Relaxed crystal structures

ThHf2Fe9 (R-3m), relaxed in r2SCAN:
{"group": "R-3m", "cell": {"a": 5.033, "c": 24.224}, "sites": [["Th", "3a", 0, 0, 0], ["Hf", "6c", 0, 0, 0.1436], ["Fe", "3b", 0, 0, 0.5], ["Fe", "6c", 0, 0, 0.3329], ["Fe", "18h", 0.1658, 0.8342, 0.2477]]}

Fe2AsP (Pmc21), relaxed in r2SCAN:
{"group": "Pmc2_1", "cell": {"a": 3.192, "b": 5.926, "c": 5.351}, "sites": [["Fe", "2a", 0, 0.0419, 0.0002], ["Fe", "2b", 0.5, 0.4442, 0], ["As", "2a", 0, 0.3214, 0.6936], ["P", "2b", 0.5, 0.1747, 0.2921]]}
